Relaxed surfaces of MgTeS3 (R3c)

Miller indices refer to the conventional cell with roughly a = 6.5 Å, c = 18.3 Å. A slab's termination, or an adsorbate's site, needn't be the most stable one. Unless it was free, the lattice is the bulk crystal's, which may come from another functional.

A (0001) slab (6 Mg, 18 S and 6 Te atoms), relaxed in r2SCAN+rVV10 with the first 15 atoms held:
30
Lattice="6.4294 0 0 -3.2147 5.568 0 0 0 32.5229" pbc="T T F"
S -1.061 1.964 11.794
S 2.044 3.668 11.794
S -0.984 5.505 11.794
Te 0 0 12.764
Mg 0 3.712 13.459
S 0.984 1.793 14.944
S -2.154 3.82 14.944
S 1.17 5.524 14.944
Te 3.215 1.856 15.914
Mg 0 0 16.609
S 2.154 0.108 18.093
S 5.259 1.812 18.093
S 2.231 3.649 18.093
Te 0 3.712 19.063
Mg 3.215 1.856 19.759
S 4.138 0.085 8.535
S 1.219 1.942 8.535
S 4.287 3.541 8.535
Mg 0 0 9.362
Te 0 3.712 9.639
Mg 3.215 1.856 10.199
S 1.043 1.94 21.16
S -2.056 3.694 21.16
S 1.013 5.501 21.16
Te 0 0 22.258
Mg 0 3.712 22.769
S -0.977 1.883 24.297
S 2.072 3.78 24.297
S -1.095 5.472 24.297
Te 3.215 1.856 25.072

A (10-17) slab (10 Mg, 30 S and 10 Te atoms), relaxed in r2SCAN+rVV10 with the first 19 atoms held:
50
Lattice="6.4294 0 0 -3.2147 14.4387 0 0 0 26.9538" pbc="T T F"
S 2.044 12.919 11.291
S 0.984 6.551 11.705
S 2.154 0.013 12.035
Te 3.215 2.203 12.019
Mg 0 4.177 12.203
S 4.385 8.204 12.506
S 5.446 1.837 12.919
S 1.061 9.737 13.249
Te 0 11.928 13.233
Mg 3.215 13.901 13.417
S 2.044 3.49 13.721
S -2.231 11.562 14.134
Te 0 7.213 14.448
S -1.061 5.023 14.464
Mg 3.215 9.187 14.632
S 1.17 13.215 14.935
S 2.231 6.847 15.348
S 1.061 0.309 15.679
Te 0 2.499 15.662
S 5.254 4.42 7.233
Te -0.026 6.502 7.325
S 2.226 6.053 7.881
Te 0.141 1.83 8.242
S -2.029 14.144 8.383
Mg 3.353 3.974 8.804
S 4.263 1.451 8.858
S -1.077 7.92 8.902
S 2.09 9.466 9.648
Te 3.124 11.581 9.579
Mg -0.079 13.722 9.929
S 1.147 3.167 9.951
S -1.001 11.28 10.177
Te 3.197 6.993 10.772
S 4.257 4.767 10.961
Mg 0.003 8.859 11.044
Mg 3.271 4.424 16.077
S -1.17 8.431 16.148
S 4.293 2.136 16.698
S 2.097 10.086 16.886
Mg 0.094 14.083 17.035
Te 3.172 12.283 17.092
S 1.239 3.634 17.427
Mg 0.025 5.693 18.02
S -1.077 12.06 18.136
Te 3.251 7.69 18.219
Mg -0.121 9.622 18.19
S 4.093 5.335 18.319
S 1.898 13.378 18.691
S 1.066 7.5 19.276
S -1.942 8.819 19.812

A (11-23) slab (8 Mg, 24 S and 8 Te atoms), relaxed in r2SCAN+rVV10 with the first 18 atoms held:
40
Lattice="7.3118 0 0 2.8268 10.7713 0 0 0 25.4575" pbc="T T F"
S 5.925 4.247 11.087
Te 4.935 10.218 11.139
S 4.896 0.522 11.185
S 6.79 7.878 11.254
Mg 4.592 6.47 11.455
S 2.27 5.227 11.574
S 3.134 8.66 11.643
S 1.24 1.639 11.741
Te 5.764 2.325 12.571
Mg 8.248 9.349 12.887
Te 2.108 5.203 14.002
S 4.896 6.279 14.048
S 5.925 10.004 13.951
S 3.964 2.863 14.117
Mg 1.765 1.456 14.319
S 6.755 0.212 14.438
S 7.62 3.645 14.506
S 8.552 7.396 14.604
S 8.592 8.996 7.957
Mg 3.661 8.634 8.288
S 6.836 2.047 8.353
S 7.908 5.32 8.377
S 3.424 2.597 8.534
Te 5.37 3.959 8.562
Mg 4.842 0.467 8.728
S 5.065 10.476 8.656
S 4.039 6.422 8.994
Te 8.596 7.162 9.712
Mg 1.342 3.327 9.794
Te 5.836 7.932 15.571
Mg 5.469 4.44 15.806
S 2.19 1.238 16.808
Te 9.579 10.552 16.838
S 3.077 5.02 16.928
Mg 8.78 7.04 17.078
S 3.674 8.5 17.07
S 6.486 6.136 17.302
S 7.716 9.313 17.525
S 5.494 2.584 17.56
Te 3.217 2.901 18.06
